Relaxed crystal structures

PbHfTi2O8 (C2/c), relaxed in r2SCAN+rVV10:
{"group": "C2/c", "cell": {"a": 9.637, "b": 10.997, "c": 5.068, "beta": 94.39}, "sites": [["Hf", "4e", 0, 0.3737, 0.25], ["Pb", "4e", 0, 0.8395, 0.25], ["Ti", "8f", 0.2438, 0.0908, 0.263], ["O", "8f", 0.3684, 0.0412, 0.9945], ["O", "8f", 0.3809, 0.1918, 0.4251], ["O", "8f", 0.3579, 0.5473, 0.9323], ["O", "8f", 0.3788, 0.7051, 0.3881]]}

BiInHf2Ti4O16 (P2/c), relaxed in r2SCAN+rVV10:
{"group": "P2/n", "cell": {"a": 9.565, "b": 10.985, "c": 5.067, "beta": 94.12}, "sites": [["Hf", "2f", 0.75, 0.1196, 0.25], ["Hf", "2e", 0.25, 0.6242, 0.25], ["Bi", "2f", 0.75, 0.5832, 0.25], ["In", "2e", 0.25, 0.084, 0.25], ["Ti", "4g", 0.9891, 0.8457, 0.2689], ["Ti", "4g", 0.4929, 0.3307, 0.2586], ["O", "4g", 0.1137, 0.7901, 0.9918], ["O", "4g", 0.6204, 0.293, 0.9965], ["O", "4g", 0.1299, 0.9406, 0.4242], ["O", "4g", 0.6316, 0.4429, 0.423], ["O", "4g", 0.1106, 0.3016, 0.9194], ["O", "4g", 0.6093, 0.7982, 0.9253], ["O", "4g", 0.1304, 0.4526, 0.3933], ["O", "4g", 0.6299, 0.9557, 0.3877]]}

BiGaHf2Ti4O16 (P2/c), relaxed in r2SCAN+rVV10:
{"group": "P2/n", "cell": {"a": 9.427, "b": 10.862, "c": 5.012, "beta": 93.9}, "sites": [["Hf", "2f", 0.75, 0.117, 0.25], ["Hf", "2e", 0.25, 0.6357, 0.25], ["Bi", "2f", 0.75, 0.5768, 0.25], ["Ga", "2e", 0.25, 0.0764, 0.25], ["Ti", "4g", 0.9832, 0.8518, 0.2801], ["Ti", "4g", 0.4861, 0.326, 0.2674], ["O", "4g", 0.1148, 0.7938, 1.0074], ["O", "4g", 0.6188, 0.2831, 1.0088], ["O", "4g", 0.1289, 0.9505, 0.4225], ["O", "4g", 0.6311, 0.4379, 0.4259], ["O", "4g", 0.1085, 0.3022, 0.9021], ["O", "4g", 0.6193, 0.8066, 0.9055], ["O", "4g", 0.1292, 0.4537, 0.3898], ["O", "4g", 0.6368, 0.9524, 0.4124]]}

PbBiGaHf2Ti3O16 (P-1), relaxed in r2SCAN+rVV10:
{"group": "P-1", "cell": {"a": 9.531, "b": 10.971, "c": 5.075, "alpha": 90.03, "beta": 93, "gamma": 89.97}, "sites": [["Hf", "2i", 0.7447, 0.1136, 0.2537], ["Hf", "2i", 0.2454, 0.6412, 0.2292], ["Bi", "2i", 0.7668, 0.5753, 0.259], ["Ga", "2i", 0.2485, 0.0745, 0.2493], ["Pb", "2i", 0.4789, 0.3416, 0.2748], ["Ti", "2i", 0.0123, 0.317, 0.2388], ["Ti", "2i", 0.9841, 0.8546, 0.2755], ["Ti", "2i", 0.5172, 0.8575, 0.2135], ["O", "2i", 0.1127, 0.7992, -0.0058], ["O", "2i", 0.3833, 0.7964, 0.4736], ["O", "2i", 0.6297, 0.2704, 1.0217], ["O", "2i", 0.8854, 0.2843, 0.5065], ["O", "2i", 0.131, 0.9484, 0.4198], ["O", "2i", 0.3721, 0.9552, 0.0703], ["O", "2i", 0.6421, 0.4469, 0.4613], ["O", "2i", 0.8763, 0.4327, 0.0814], ["O", "2i", 0.1059, 0.2988, 0.9055], ["O", "2i", 0.3865, 0.3029, 0.6358], ["O", "2i", 0.6254, 0.8111, 0.9121], ["O", "2i", 0.8806, 0.811, 0.5894], ["O", "2i", 0.1246, 0.4469, 0.3806], ["O", "2i", 0.359, 0.4774, 0.0688], ["O", "2i", 0.6361, 0.9526, 0.4153], ["O", "2i", 0.8639, 0.9529, 0.0898]]}

HfTiMoO7 (P21/m), relaxed in r2SCAN+rVV10:
{"group": "P2_1/m", "cell": {"a": 9.486, "b": 3.642, "c": 7.107, "beta": 109.18}, "sites": [["Ti", "2e", 0.2527, 0.25, 0.0315], ["Mo", "2e", 0.6511, 0.25, 0.3318], ["Hf", "2e", 1.0024, 0.25, 0.2855], ["O", "2e", 0.2041, 0.25, 0.2453], ["O", "2e", 0.4704, 0.25, 0.1437], ["O", "2e", 0.608, 0.25, 0.5405], ["O", "2e", 0.8879, 0.25, 0.4862], ["O", "2e", 0.7652, 0.25, 1.0718], ["O", "2e", 0.3084, 0.25, 0.7128], ["O", "2e", 0.0439, 0.25, 0.8549]]}

HfTiMoO7 (P21/m), relaxed in r2SCAN+rVV10:
{"group": "P2_1/m", "cell": {"a": 9.44, "b": 3.798, "c": 6.759, "beta": 99.18}, "sites": [["Hf", "2e", 0.2882, 0.25, 0.0688], ["Mo", "2e", 0.6741, 0.25, 0.341], ["Ti", "2e", 0.9795, 0.25, 0.184], ["O", "2e", 0.1643, 0.25, 0.2809], ["O", "2e", 0.4942, 0.25, 0.1782], ["O", "2e", 0.6289, 0.25, 0.5723], ["O", "2e", 0.8752, 0.25, 0.395], ["O", "2e", 0.7525, 0.25, 1.0234], ["O", "2e", 0.317, 0.25, 0.7364], ["O", "2e", 0.05, 0.25, 0.8991]]}

BiZnHf2Ti3NbO16 (P-1), relaxed in r2SCAN+rVV10:
{"group": "P-1", "cell": {"a": 9.457, "b": 11.249, "c": 5.094, "alpha": 89.86, "beta": 92.11, "gamma": 90.13}, "sites": [["Hf", "2i", 0.7537, 0.0874, 0.2486], ["Hf", "2i", 0.2394, 0.6067, 0.2457], ["Bi", "2i", 0.758, 0.5815, 0.2554], ["Zn", "2i", 0.247, 0.082, 0.2499], ["Nb", "2i", 0.4912, 0.3213, 0.2438], ["Ti", "2i", 0.0094, 0.3145, 0.2541], ["Ti", "2i", 0.9922, 0.8449, 0.2603], ["Ti", "2i", 0.5065, 0.848, 0.2459], ["O", "2i", 0.111, 0.799, -0.0458], ["O", "2i", 0.3911, 0.8029, 0.5528], ["O", "2i", 0.6112, 0.3038, -0.0539], ["O", "2i", 0.8912, 0.2996, 0.5451], ["O", "2i", 0.1277, 0.9396, 0.4128], ["O", "2i", 0.3728, 0.9388, 0.0846], ["O", "2i", 0.6353, 0.439, 0.4184], ["O", "2i", 0.8706, 0.4398, 0.0889], ["O", "2i", 0.1111, 0.3015, 0.9221], ["O", "2i", 0.3885, 0.3055, 0.5798], ["O", "2i", 0.6124, 0.8037, 0.9284], ["O", "2i", 0.8865, 0.803, 0.5728], ["O", "2i", 0.1307, 0.4456, 0.3888], ["O", "2i", 0.3662, 0.4463, 0.099], ["O", "2i", 0.6328, 0.9454, 0.4037], ["O", "2i", 0.8676, 0.9457, 0.0984]]}

BiAlHf2Ti4O16 (P2/c), relaxed in r2SCAN+rVV10:
{"group": "P2/n", "cell": {"a": 9.369, "b": 10.825, "c": 4.99, "beta": 93.7}, "sites": [["Hf", "2f", 0.75, 0.115, 0.25], ["Hf", "2e", 0.25, 0.6389, 0.25], ["Bi", "2f", 0.75, 0.5749, 0.25], ["Al", "2e", 0.25, 0.0733, 0.25], ["Ti", "4g", 0.9807, 0.8542, 0.285], ["Ti", "4g", 0.484, 0.3238, 0.2695], ["O", "4g", 0.1144, 0.7959, 0.0103], ["O", "4g", 0.618, 0.2793, 0.0111], ["O", "4g", 0.13, 0.9544, 0.4188], ["O", "4g", 0.6309, 0.4359, 0.4266], ["O", "4g", 0.1079, 0.3019, 0.8961], ["O", "4g", 0.6234, 0.8095, 0.8986], ["O", "4g", 0.1287, 0.4535, 0.3886], ["O", "4g", 0.6392, 0.9502, 0.4213]]}

BiGaHf2Ti4O16 (P2), relaxed in r2SCAN+rVV10:
{"group": "P2", "cell": {"a": 9.383, "b": 5.547, "c": 5.018, "beta": 92.02}, "sites": [["Ga", "1a", 0, 0.1875, 0], ["Bi", "1b", 0, 0.8364, 0.5], ["Hf", "1c", 0.5, 0.1953, 0], ["Hf", "1d", 0.5, 0.8015, 0.5], ["Ti", "2e", 0.2501, 0.6645, 0.0079], ["Ti", "2e", 0.2455, 0.3256, 0.521], ["O", "2e", 0.1363, 0.3896, 0.8296], ["O", "2e", 0.1419, 0.6076, 0.3303], ["O", "2e", 0.1192, 0.8917, 0.8529], ["O", "2e", 0.1147, 0.1265, 0.3289], ["O", "2e", 0.3624, 0.5941, 0.7064], ["O", "2e", 0.3615, 0.4011, 0.208], ["O", "2e", 0.3821, 0.8886, 0.1585], ["O", "2e", 0.3807, 0.1054, 0.659]]}

BiGaHf2Ti4O16 (P-1), relaxed in r2SCAN+rVV10:
{"group": "P-1", "cell": {"a": 9.431, "b": 10.895, "c": 4.994, "alpha": 89.98, "beta": 93.4, "gamma": 90.11}, "sites": [["Hf", "2i", 0.7456, 0.1166, 0.2506], ["Hf", "2i", 0.2585, 0.633, 0.2479], ["Bi", "2i", 0.7451, 0.579, 0.2473], ["Ti", "2i", 0.2513, 0.0852, 0.2492], ["Ga", "2i", 0.4869, 0.3348, 0.2683], ["Ti", "2i", 0.0097, 0.3328, 0.2358], ["Ti", "2i", 0.9885, 0.8474, 0.2716], ["Ti", "2i", 0.5118, 0.8474, 0.2209], ["O", "2i", 0.1119, 0.7983, -0.0101], ["O", "2i", 0.3803, 0.7946, 0.482], ["O", "2i", 0.6192, 0.2768, 0.015], ["O", "2i", 0.8862, 0.2868, 0.5099], ["O", "2i", 0.1305, 0.9484, 0.4189], ["O", "2i", 0.3712, 0.9539, 0.0791], ["O", "2i", 0.6307, 0.439, 0.428], ["O", "2i", 0.8692, 0.4367, 0.0747], ["O", "2i", 0.1089, 0.3027, 0.9089], ["O", "2i", 0.3945, 0.3011, 0.5965], ["O", "2i", 0.6233, 0.8049, 0.9086], ["O", "2i", 0.8794, 0.8083, 0.5891], ["O", "2i", 0.1299, 0.4509, 0.3968], ["O", "2i", 0.3684, 0.46, 0.1062], ["O", "2i", 0.6368, 0.9513, 0.4171], ["O", "2i", 0.8621, 0.9499, 0.0827]]}
